Relaxed structures: amorphous SiO2/HfO2 with an oxide layer of 75% Ga and 25% Ce

Each slab has the added oxide between SiO2 below and HfO2 above. Learned potentials melted, quenched and relaxed it. DFT then relaxed only its middle, for up to 12 steps.

A slab (Ce2Ga6Hf24O109Si24), relaxed in r2SCAN:
165
Lattice="10.5 0 0 0 10.5 0 0 0 29" pbc="T T F"
O 7.008 1.477 5.367
O 7.602 4.289 5.4
O 7.91 9.407 5.452
O 3.692 1.853 5.567
O 8.846 6.849 5.625
O 3.615 4.779 5.668
O 2.352 7.379 5.743
O 5.194 10.15 5.771
O 0.074 8.82 5.975
Si 6.789 10.482 6.011
Si 7.038 2.917 6.137
O 2.514 9.981 6.069
Si 9.007 8.393 6.178
Si 3.836 0.393 6.321
Si 3.943 3.288 6.322
Si 7.943 5.652 6.272
Si 2.973 6.073 6.49
Si 1.629 8.667 6.463
O 6.534 6.389 6.585
O 5.534 3.272 6.677
O 1.665 5.462 7.241
O 8.116 2.613 7.303
O 4.109 6.675 7.496
O 2.869 3.189 7.551
O 8.678 5.124 7.636
O 6.96 10.434 7.632
O 8.649 8.45 7.776
O 3.984 0.674 7.927
O 0.127 3.354 7.855
Si 5.672 6.67 7.916
Si 1.584 4.051 8.019
O 1.655 8.47 8.09
Si 9.042 3.619 8.151
O 6.181 8.06 8.611
Si 7.398 9.168 8.552
O 5.913 5.393 8.884
Si 3.978 0.209 9.5
O 1.802 4.45 9.593
Si 1.593 8.827 9.621
O 8.752 3.478 9.73
O 3.115 9.345 9.872
O 7.962 9.531 10.002
O 5.389 10.287 10.149
O 3.217 1.478 10.22
O 0.646 10.022 10.198
O 1.008 7.495 10.393
Si 6.068 5.671 10.513
O 7.706 5.645 10.847
O 5.372 7.071 10.868
Si 8.772 4.417 11.051
Si 1.454 4.665 11.137
O 10.349 4.815 11.292
Ga 5.323 8.826 11.288
O 5.299 4.547 11.421
Si 2.749 1.883 11.699
Ga 8.333 9.375 11.702
Si 0.726 10.169 11.835
O 2.283 3.461 11.895
O 2.084 5.953 12.008
Si 1.166 7.346 12.019
O 1.467 1.042 12.198
O 8.3 3.615 12.346
O 1.608 8.881 12.385
O 9.731 10.131 12.43
O 7.02 8.488 12.524
O 4.02 1.753 12.682
O 4.349 9.424 12.664
O 10.446 7.089 13.05
Ce 4.346 4.643 13.329
O 4.758 6.726 13.595
Si 7.88 3.883 13.898
O 6.732 5.099 13.957
Hf 6.744 7.207 14.082
Ga 4.163 8.465 14.12
Si 4.112 1.285 14.26
O 7.163 2.503 14.307
O 2.884 0.377 14.732
O 5.503 0.602 14.678
Si 10.12 7.346 14.66
O 9.144 4.268 14.758
O 8.529 7.18 14.782
O 4.056 2.814 14.87
O 2.633 8.087 14.975
O 3.099 5.078 15.127
O 0.035 8.824 15.166
O 7.955 0.085 15.304
Si 6.87 1.262 15.321
O 5.694 8.358 15.43
O 0.402 6.191 15.539
Ga 10.298 4.461 16.12
Hf 1.875 9.738 16.063
O 0.93 2.947 16.17
O 0.39 0.467 16.417
Hf 2.846 3.401 16.448
Hf 2.401 6.577 16.361
Ga 9.269 9.92 16.396
O 6.503 1.923 16.747
O 3.566 9.84 17.276
O 3.786 1.847 17.384
O 1.776 5.019 17.444
O 4.12 7.078 17.354
O 1.5 8.104 17.402
O 8.834 8.429 17.424
Hf 5.269 8.857 17.428
O 9.532 3.839 17.686
O 8.935 0.83 17.768
O 4.133 4.363 17.804
Hf 0.152 1.914 17.959
Hf 5.503 2.833 18.194
O 6.611 4.653 18.295
Ga 5.232 5.928 18.409
O 6.324 7.427 18.564
O 6.474 10.013 18.599
O 1.282 0.199 18.85
O 1.808 2.774 18.889
Hf 3.109 0.871 19.111
Hf 8.208 7.835 19.146
Hf 8.33 4.106 19.279
Hf 7.896 0.648 19.388
Hf 2.534 4.642 19.384
O 6.986 2.458 19.484
Ce 1.77 8.303 19.517
O 8.963 6.033 19.686
O 1.426 6.269 19.701
O 4.279 2.445 19.842
O 9.502 2.408 19.803
O 3.737 9.527 19.814
O 4.132 5.865 19.875
O 9.146 9.492 19.896
O 2.844 0.782 21.477
O 8.094 0.765 21.476
O 2.844 4.276 21.47
O 8.094 4.266 21.471
O 2.844 7.784 21.474
O 8.094 7.768 21.474
O 0.123 0.775 21.672
O 5.373 0.773 21.669
O 0.123 4.272 21.672
O 5.373 4.273 21.666
O 0.121 7.777 21.674
O 5.373 7.776 21.668
Hf 4.258 2.523 21.955
Hf 9.509 2.522 21.958
Hf 4.261 6.024 21.952
Hf 9.511 6.022 21.957
Hf 4.256 9.525 21.959
Hf 9.507 9.525 21.961
Hf 1.594 0.778 23.064
Hf 6.842 0.768 23.061
Hf 1.598 4.275 23.058
Hf 6.846 4.268 23.056
Hf 1.596 7.778 23.061
Hf 6.844 7.768 23.059
O 2.891 2.531 23.432
O 8.138 2.516 23.429
O 2.894 6.028 23.424
O 8.143 6.012 23.429
O 2.889 9.529 23.434
O 8.138 9.513 23.435
O 0.448 2.527 23.488
O 5.697 2.521 23.483
O 0.453 6.027 23.483
O 5.7 6.021 23.48
O 0.446 9.53 23.49
O 5.696 9.521 23.487

A slab (Ce2Ga6Hf24O109Si24), relaxed in r2SCAN:
165
Lattice="10.5 0 0 0 10.5 0 0 0 29" pbc="T T F"
O 0.666 5.363 5.222
O 9.705 2.914 5.304
O 2.442 7.147 5.592
O 10.183 0.298 5.731
O 4.953 0.424 5.663
O 7.594 1.298 5.742
O 0.193 8.203 5.828
O 2.316 9.972 5.829
Si 10.303 4.247 6.038
Si 0.956 6.766 6.045
Si 9.18 1.547 6.081
O 4.221 5.457 6.07
O 5.508 2.968 6.198
Si 6.073 1.426 6.345
O 6.653 5.391 6.336
O 4.506 8.368 6.291
Si 0.749 9.684 6.294
Si 3.874 9.891 6.365
O 9.153 5.271 6.497
Si 3.725 6.947 6.528
Si 5.353 4.503 6.715
Si 7.882 5.614 7.341
O 0.578 3.699 7.359
O 0.909 6.389 7.645
O 9.308 1.839 7.679
O 6.154 0.969 7.911
O 0.769 9.697 7.928
O 3.804 10.355 7.93
O 7.91 7.113 7.992
O 3.369 6.848 8.124
O 5.13 4.514 8.336
Si 10.492 2.656 8.454
O 7.689 4.542 8.562
O 1.204 1.643 8.832
Si 2.011 6.292 8.83
Si 4.909 0.551 8.879
Si 0.743 0.112 9.258
Si 6.324 4.704 9.431
O 9.64 0.042 9.587
O 2.161 4.841 9.562
Si 7.612 7.255 9.577
O 4.455 1.897 9.677
O 9.885 3.278 9.822
O 7.221 8.775 9.779
O 6.408 6.231 10.012
O 1.65 7.338 10.011
O 5.089 10.036 10.108
O 8.905 6.977 10.523
O 6.21 3.63 10.595
O 1.481 10.207 10.642
Si 6.422 9.643 10.878
Si 9.01 0.219 11.039
Si 4.953 2.686 11.008
O 7.405 0.439 11.1
Si 2.364 4.441 11.135
Si 10.148 3.022 11.412
O 3.731 3.672 11.46
O 1.213 3.433 11.646
Si 1.821 7.264 11.621
O 9.845 1.423 11.739
Si 9.345 7.647 11.925
O 9.192 9.305 11.867
O 2.493 5.832 11.982
O 2.616 8.538 12.213
O 6.097 8.768 12.175
Si 1.909 10.036 12.239
O 0.347 7.252 12.27
O 5.291 1.928 12.369
O 9.261 3.823 12.453
O 2.827 0.749 12.723
O 8.452 7.277 13.196
O 0.715 9.959 13.355
Hf 6.546 7.606 13.659
O 5.971 5.575 13.851
Ce 3.815 2.19 13.968
Ga 9.217 3.232 14.179
O 8.326 1.484 14.253
Ce 9.369 9.986 14.407
O 5.108 0.513 14.848
O 3.605 4.224 14.829
O 4.894 7.748 14.937
O 7.168 8.966 14.95
O 5.989 3.119 14.982
O 8.235 4.523 15
Si 6.664 4.606 15.034
Ga 6.736 1.482 15.144
Ga 4.408 5.931 15.119
O 0.166 2.837 15.174
Hf 5.396 9.458 16.032
O 2.942 6.08 16.222
O 3.019 2.07 16.255
O 6.018 5.443 16.294
O 9.91 9.922 16.279
O 3.308 9.289 16.608
O 6.937 0.527 16.674
Ga 3.069 4.035 16.691
Ga 0.009 3.006 16.959
Ga 3.082 7.521 17.286
Hf 2.565 0.613 17.552
O 0.695 1.417 17.739
O 1.389 4.144 17.665
O 8.907 3.364 17.759
O 4.486 4.099 17.997
O 4.719 7.148 18.148
O 5.321 9.654 18.075
O 1.324 9.494 18.245
O 8.036 6.163 18.313
O 8.291 9.075 18.347
Hf 9.979 10.314 18.279
Hf 6.154 5.67 18.427
Hf 6.95 0.243 18.669
O 2.122 6.773 18.741
O 3.51 1.451 19.02
O 8.776 1.141 19.221
O 6.336 1.989 19.329
Hf 1.184 5.018 19.469
Hf 8.289 3.097 19.57
Hf 4.557 2.984 19.654
Hf 8.442 7.558 19.685
Hf 4.978 8.431 19.736
O 10.351 6.719 19.826
Hf 1.282 8.254 19.823
O 6.491 4.316 19.99
O 6.437 7.036 19.996
O 10.019 4.084 20.182
O 2.93 4.292 20.225
O 3.113 9.106 20.211
O 10.06 9.324 20.166
O 6.483 9.642 20.303
O 1.274 2.942 21.873
O 4.777 2.939 21.868
O 8.275 2.943 21.867
O 1.282 8.192 21.855
O 4.777 8.191 21.865
O 8.276 8.193 21.858
O 1.28 0.222 22.051
O 4.781 0.218 22.064
O 8.278 0.22 22.059
O 1.282 5.467 22.057
O 4.779 5.467 22.058
O 8.28 5.47 22.056
Hf 6.529 4.353 22.347
Hf 3.029 9.604 22.343
Hf 6.53 9.605 22.349
Hf 10.029 9.608 22.337
Hf 3.03 4.351 22.351
Hf 10.028 4.355 22.352
Hf 1.282 6.944 23.441
Hf 4.781 6.938 23.448
Hf 8.28 6.943 23.444
Hf 1.278 1.687 23.453
Hf 4.78 1.69 23.453
Hf 8.279 1.692 23.451
O 3.029 2.984 23.827
O 6.527 2.984 23.822
O 10.023 2.987 23.829
O 3.024 8.236 23.818
O 6.533 8.233 23.821
O 10.03 8.238 23.808
O 3.026 0.541 23.872
O 6.532 0.542 23.879
O 10.031 0.543 23.869
O 3.032 5.793 23.873
O 6.53 5.792 23.872
O 10.031 5.798 23.871

A slab (Ce2Ga6Hf24O109Si24), relaxed in r2SCAN:
165
Lattice="10.5 0 0 0 10.5 0 0 0 29" pbc="T T F"
O 9.567 7.525 5.289
O 6.724 8.22 5.267
O 1.742 6.793 5.745
O 4.538 7.1 5.788
Si 8.147 7.855 6.057
Si 5.357 8.448 6.206
Si 0.199 6.823 6.267
O 7.968 3.675 6.437
O 10.166 5.298 6.517
Si 3.17 6.574 6.517
O 4.016 9.436 6.548
O 6.979 1.038 6.73
O 5.403 3.307 6.717
O 3.407 5.007 6.768
O 8.493 9.266 6.839
O 7.877 6.436 6.901
Si 6.842 2.643 7.065
Si 8.683 5.002 7.123
O 6.141 8.973 7.563
Si 7.304 10.127 7.55
Si 4.506 4.257 7.684
O 0.11 7.643 7.669
O 3.148 7.397 7.921
Si 3.329 9.028 7.996
O 1.824 9.548 8.246
O 5.345 5.358 8.597
O 6.963 2.756 8.675
O 3.683 3.305 8.695
O 8.854 4.557 8.696
Si 0.592 8.653 8.833
O 7.638 0.006 9.077
O 9.391 1.949 9.323
O 4.172 9.455 9.312
O 10.077 9.801 9.316
Si 8.363 3.214 9.43
Si 9.012 0.44 9.829
O 0.927 7.666 10.049
O 2.275 1.374 10.1
Si 3.265 2.635 10.134
Si 5.791 5.882 10.079
O 5.293 7.386 10.251
O 7.363 6.002 10.396
Si 4.605 8.737 10.669
O 4.653 2.377 11.044
O 8.345 3.685 10.959
O 2.822 3.864 11.182
O 5.218 4.978 11.259
O 9.671 6.143 11.424
O 9.089 0.533 11.47
Si 8.304 5.247 11.489
Si 0.274 7.305 11.521
O 3.236 8.386 11.498
O 5.438 9.758 11.564
Ce 1.384 10.447 11.553
Si 4.334 3.782 11.864
O 0.04 8.797 12.085
O 1.478 6.697 12.427
Si 2.826 7.502 12.825
O 1.747 1.168 12.95
O 7.791 5.091 12.993
O 6.984 0.641 13.088
Si 8.591 0.914 13.052
Si 5.897 9.958 13.109
O 8.877 2.437 13.448
O 3.757 6.359 13.436
O 4.485 3.788 13.461
O 6.456 8.534 13.582
O 2.629 8.699 13.887
O 4.641 10.383 14.068
O 9.358 0.058 14.195
O 1.566 3.909 14.232
O 8.719 7.387 14.172
Ga 8.324 3.926 14.291
Ga 2.65 5.294 14.466
Ga 5.418 4.857 14.688
Si 7.202 7.642 14.718
Ce 2.056 2.085 14.988
O 6.379 6.309 15.03
Si 3.486 9.591 14.957
O 1.349 6.523 15.171
Ga 9.797 6.483 15.209
O 6.722 3.56 15.254
O 2.349 0.093 15.498
O 9.531 4.703 15.505
Ga 9.116 0.878 15.838
O 3.87 4.975 15.845
Ga 6.017 1.966 15.999
O 10.451 2.134 16.027
O 4.21 2.299 15.978
O 7.278 0.707 16.145
O 7.351 8.459 16.101
O 4.103 8.838 16.218
Si 1.274 6.875 16.744
O 10.283 7.554 16.762
O 2.017 2.964 17.427
Hf 10.459 3.659 17.389
Hf 3.974 3.67 17.472
O 9.243 0.067 17.605
O 1.353 5.506 17.623
O 2.089 7.904 17.667
Hf 7.19 9.5 17.709
O 5.862 2.69 17.78
O 8.633 2.703 17.757
O 5.366 0.13 17.894
O 5.466 5.131 18.045
O 9 5.183 18.063
Hf 3.84 9.254 18.209
O 1.947 10.413 18.172
Hf 0.177 9.254 18.337
Hf 7.265 4.114 18.425
O 5.775 8.191 18.479
O 8.617 8.357 18.735
O 0.222 2.571 19.202
Hf 2.003 1.53 19.343
O 3.761 2.569 19.277
Hf 8.938 1.472 19.407
Hf 5.502 1.416 19.456
Hf 1.968 6.479 19.497
Hf 5.271 6.551 19.468
Hf 9.167 6.594 19.492
O 3.595 7.798 19.622
O 7.28 0.175 19.723
O 0.398 7.828 19.681
O 0.059 0.094 19.911
O 3.805 0.117 19.934
O 7.257 2.777 19.909
O 3.606 5.291 19.879
O 7.225 5.67 19.898
O 0.284 5.35 20.011
O 1.966 1.285 21.578
O 5.477 1.286 21.575
O 8.97 1.292 21.575
O 1.974 6.534 21.57
O 5.469 6.537 21.572
O 8.969 6.54 21.569
O 1.971 4.005 21.766
O 5.47 4.007 21.762
O 8.97 4.012 21.77
O 1.968 9.257 21.767
O 5.47 9.259 21.771
O 8.969 9.262 21.766
Hf 0.222 5.124 22.052
Hf 3.72 5.123 22.053
Hf 7.219 5.126 22.052
Hf 0.219 10.377 22.059
Hf 3.719 10.371 22.058
Hf 7.22 10.378 22.059
Hf 1.969 2.538 23.16
Hf 5.471 2.54 23.157
Hf 8.97 2.539 23.161
Hf 1.969 7.785 23.156
Hf 5.469 7.786 23.159
Hf 8.969 7.79 23.154
O 0.217 1.244 23.535
O 3.722 1.243 23.527
O 7.224 1.245 23.535
O 0.222 6.493 23.524
O 3.72 6.491 23.528
O 7.219 6.494 23.527
O 0.221 3.687 23.584
O 3.721 3.685 23.583
O 7.217 3.688 23.581
O 0.218 8.935 23.583
O 3.716 8.933 23.586
O 7.22 8.935 23.584

A slab (Ce2Ga6Hf24O109Si24), relaxed in r2SCAN:
165
Lattice="10.5 0 0 0 10.5 0 0 0 29" pbc="T T F"
O 8.241 4.316 5.335
O 5.349 4.508 5.468
O 0.232 5.026 5.455
O 10.277 2.437 5.857
O 2.716 5.594 5.868
O 0.695 7.567 5.925
Si 9.689 3.949 6.041
O 0.072 10.287 6.103
Si 6.854 4.629 6.15
O 8.18 1.117 6.297
Si 1.188 6.043 6.272
O 2.595 9.152 6.284
Si 3.985 4.705 6.394
O 5.634 1.477 6.517
O 3.477 3.138 6.632
Si 0.996 9.025 6.592
Si 9.772 1.103 6.655
O 6.851 6.189 6.66
O 5.046 8.304 7.096
Si 7.044 1.832 7.212
Si 4.295 1.884 7.329
O 6.988 3.467 7.301
Si 3.743 9.258 7.433
O 3.729 0.395 7.647
O 4.532 5.652 7.644
Si 5.669 6.847 7.599
O 9.613 4.097 7.668
O 0.929 5.877 7.883
O 0.747 9.041 8.202
O 9.845 1.242 8.307
O 7.288 1.22 8.708
O 4.702 2.615 8.714
Si 10.188 5.199 8.707
O 3.22 8.6 8.826
O 8.946 6.193 8.991
O 6.398 7.083 9.024
Si 8.744 1.115 9.441
Si 1.718 8.408 9.404
Si 7.709 6.811 9.906
O 1.891 6.854 9.914
O 0.356 4.679 10.081
O 9.13 10.186 10.05
Si 4.729 2.635 10.367
O 8.914 2.183 10.636
O 4.169 4.147 10.671
O 8.019 8.169 10.688
O 1.143 9.069 10.768
Si 1.162 5.814 10.918
O 3.765 1.472 11.064
O 7.055 5.947 11.14
O 6.104 2.5 11.194
Si 8.632 9.463 11.4
O 0.082 6.718 11.707
O 3.902 9.361 11.707
O 2.238 5.218 11.934
Si 3.783 4.819 12.073
Si 0.57 8.247 12.074
O 7.954 0.235 12.198
Si 8.944 1.603 12.162
O 4.52 6.375 12.226
Si 3.913 0.38 12.262
Si 6.221 6.595 12.364
O 9.711 8.977 12.509
O 10.416 1.253 12.623
O 6.343 8.145 12.756
Ga 3.456 8.064 12.904
Ga 6.3 2.181 12.98
O 5.344 0.498 13.135
O 8.148 2.615 13.142
O 1.705 8.146 13.194
O 4.245 3.851 13.262
O 2.757 0.621 13.435
O 6.58 5.586 13.558
Ga 1.269 1.726 13.663
O 1.211 3.536 13.734
Ga 5.891 9.263 14.158
O 2.374 5.96 14.579
O 4.043 8.783 14.575
O 6.226 2.648 14.831
Si 1.716 4.494 14.941
Ga 4.478 3.456 15.091
Si 6.612 5.916 15.133
O 1.264 1.079 15.442
Ce 8.738 3.41 15.351
O 6.352 7.49 15.388
O 4.157 1.454 15.673
O 8.028 5.386 15.666
Hf 2.896 10.394 15.679
O 9.208 1.542 15.848
O 2.868 3.797 15.826
O 6.485 9.938 15.778
O 0.385 4.617 15.882
O 5.427 5.035 15.854
Ga 2.759 7.079 15.939
O 1.773 8.641 16.145
Ce 5.954 1.329 16.848
Hf 0.304 1.365 17.233
O 4.149 7.049 17.225
Hf 5.84 8.323 17.181
O 7.199 3.238 17.277
O 4.415 9.874 17.316
O 1.736 6.448 17.467
O 9.7 3.211 17.595
O 9.739 6.634 17.64
O 9.934 9.986 17.557
O 2.03 0.225 17.71
O 4.661 3.096 17.664
Hf 0.504 8.231 17.768
Hf 5.907 4.708 17.894
O 6.706 6.569 17.874
Hf 0.577 4.758 17.968
O 1.565 2.82 18.091
O 7.264 8.849 18.498
O 7.312 1.192 18.795
Hf 8.365 2.978 19.047
Hf 3.167 6.666 19.046
Hf 3.247 3.181 19.065
Hf 8.362 6.571 19.067
Hf 3.335 9.988 19.054
Hf 8.611 10.137 19.106
O 1.948 8.374 19.166
O 7.304 4.706 19.378
O 2.074 4.922 19.358
O 4.545 4.97 19.449
O 4.118 1.322 19.549
O 9.82 1.376 19.491
O 4.526 8.314 19.527
O 9.762 4.906 19.552
O 9.678 8.31 19.569
O 3.316 3.109 21.19
O 8.566 3.103 21.19
O 3.315 6.604 21.189
O 8.565 6.607 21.189
O 3.314 10.103 21.188
O 8.565 10.105 21.191
O 0.596 3.104 21.386
O 5.844 3.104 21.388
O 0.594 6.6 21.387
O 5.844 6.606 21.385
O 0.592 10.103 21.386
O 5.845 10.105 21.387
Hf 4.732 1.354 21.671
Hf 9.981 1.354 21.672
Hf 4.73 4.855 21.673
Hf 9.981 4.852 21.673
Hf 4.73 8.355 21.672
Hf 9.98 8.351 21.672
Hf 2.068 3.103 22.776
Hf 7.318 3.104 22.777
Hf 2.068 6.601 22.776
Hf 7.316 6.605 22.775
Hf 2.067 10.102 22.773
Hf 7.318 10.104 22.777
O 3.364 1.356 23.141
O 8.615 1.357 23.148
O 3.364 4.857 23.148
O 8.612 4.855 23.145
O 3.365 8.354 23.147
O 8.616 8.354 23.148
O 0.923 1.354 23.199
O 6.172 1.354 23.201
O 0.921 4.852 23.203
O 6.171 4.856 23.2
O 0.923 8.352 23.196
O 6.173 8.357 23.199

A slab (Ce2Ga6Hf24O109Si24), relaxed in r2SCAN:
165
Lattice="10.5 0 0 0 10.5 0 0 0 29" pbc="T T F"
O 6.974 1.133 5.251
O 4.211 0.313 5.432
O 9.504 0.503 5.441
O 8.792 3.213 5.441
O 1.548 0.157 5.475
Si 8.408 1.641 5.84
O 10.424 8.464 5.969
Si 5.689 0.572 6.101
Si 2.854 0.858 6.147
O 9.564 5.928 6.089
Si 0.152 10.073 6.134
O 3.076 2.492 6.222
Si 8.686 4.574 6.386
O 7.142 5.053 6.367
O 6.045 9.573 6.596
Si 9.586 7.378 6.866
O 4.683 4.481 6.984
O 8.088 7.968 6.965
O 5.433 1.809 7.138
Si 4.251 2.934 7.284
Si 5.97 5.375 7.431
O 8.391 1.663 7.474
O 5.741 6.997 7.51
Si 6.633 8.383 7.509
O 2.651 0.529 7.757
O 0.504 2.255 7.812
O 0.215 10.229 7.77
O 9.149 4.119 7.88
Si 9.465 2.589 8.276
Si 1.196 0.878 8.391
O 10.138 7.206 8.399
O 3.826 2.789 8.823
O 6.43 4.784 8.867
O 6.766 9.087 8.951
O 9.602 2.497 9.874
O 1.159 1.02 10.015
Si 9.758 7.005 9.956
O 1.88 3.47 10.296
O 8.277 7.569 10.323
Si 3.465 3.06 10.364
O 9.82 5.434 10.437
Si 6.054 4.727 10.484
Si 7.075 8.683 10.456
Si 0.594 2.473 10.592
O 0.441 7.784 10.744
O 4.522 4.243 10.753
O 5.535 8.403 10.908
O 3.012 7.405 11.191
O 7.09 3.795 11.336
O 6.235 6.144 11.278
O 3.596 1.826 11.409
O 7.623 9.789 11.504
Si 4.216 8.306 11.8
Si 10.297 4.808 11.871
Si 1.513 7.29 11.855
O 0.125 3.216 11.977
O 3.83 9.788 12.19
O 1.014 5.783 12.335
Si 3.186 0.746 12.587
O 1.593 0.567 12.719
Si 6.297 6.662 12.834
Si 7.575 4.101 12.869
O 9.004 4.96 12.883
O 9.377 0.499 13.043
Si 8.204 9.468 12.999
O 4.772 7.353 13.107
O 9.522 8.538 13.135
O 1.532 8.142 13.197
O 7.191 7.935 13.317
Ga 0.51 9.769 13.419
O 7.696 2.651 13.561
O 6.618 5.246 13.596
O 3.862 1.201 13.979
Si 8.527 1.365 14.151
O 7.526 10.427 14.289
O 3.545 5.532 14.716
Ce 10.001 6.701 14.795
O 0.495 4.76 14.872
Ga 4.005 7.263 14.912
O 3.314 8.931 15.21
O 0.288 9.442 15.224
Ga 3.813 0.261 15.501
O 9.239 1.923 15.485
Hf 2.254 5.005 16.021
O 1.475 6.902 16.001
Ga 10.067 3.543 16.087
O 8.613 7.647 16.145
O 8.908 5.076 16.206
O 5.34 7.365 16.18
Ce 6.814 9.057 16.193
O 5.305 0.34 16.544
O 1.502 3.139 16.526
Hf 1.603 8.944 16.497
O 2.406 0.329 16.715
O 3.436 5.227 17.707
Hf 8.447 6.266 17.812
O 7.586 10.232 17.755
O 6.653 5.272 17.878
Hf 1.56 1.697 18.027
O 9.995 3.002 17.966
O 0.418 8.331 18.012
O 10.398 0.454 18.098
O 6.857 7.792 18.122
O 3.184 7.891 18.128
Ga 5.195 1.418 18.203
O 3.575 2.356 18.16
O 6.81 2.388 18.15
O 0.016 5.766 18.168
Hf 5.055 6.597 18.254
Hf 8.638 1.444 18.475
Ga 1.493 6.816 18.762
O 5.173 10.379 19.27
O 1.95 0.022 19.433
Hf 3.43 3.968 19.527
Hf 6.785 3.987 19.539
Hf 10.385 4.257 19.598
O 8.525 5.181 19.587
Hf 7.092 9.217 19.59
Hf 3.472 9.263 19.646
Hf 10.478 9.489 19.602
O 5.041 5.218 19.76
O 1.788 5.264 19.809
O 1.535 2.76 19.852
O 8.778 8.042 19.924
O 8.648 0.081 19.973
O 5.164 7.915 19.999
O 5.154 2.72 20.098
O 8.636 2.731 20.074
O 1.624 8.06 20.166
O 3.408 3.888 21.701
O 6.919 3.886 21.704
O 10.416 3.888 21.704
O 3.412 9.135 21.696
O 6.92 9.136 21.698
O 10.414 9.136 21.697
O 3.41 1.359 21.896
O 6.916 1.358 21.893
O 10.412 1.359 21.898
O 3.414 6.608 21.896
O 6.912 6.606 21.892
O 10.411 6.607 21.897
Hf 1.661 2.475 22.188
Hf 5.163 2.472 22.18
Hf 8.664 2.476 22.185
Hf 1.662 7.722 22.178
Hf 5.164 7.722 22.181
Hf 8.663 7.724 22.179
Hf 3.411 5.136 23.288
Hf 6.912 5.138 23.287
Hf 10.412 5.137 23.29
Hf 3.411 10.383 23.283
Hf 6.915 10.387 23.283
Hf 10.412 10.384 23.284
O 1.661 1.03 23.714
O 5.163 1.031 23.706
O 8.662 1.034 23.712
O 1.664 3.84 23.664
O 5.159 3.841 23.652
O 8.667 3.842 23.662
O 1.661 6.284 23.711
O 5.164 6.284 23.714
O 8.659 6.285 23.711
O 1.665 9.087 23.653
O 5.164 9.091 23.651
O 8.666 9.09 23.654
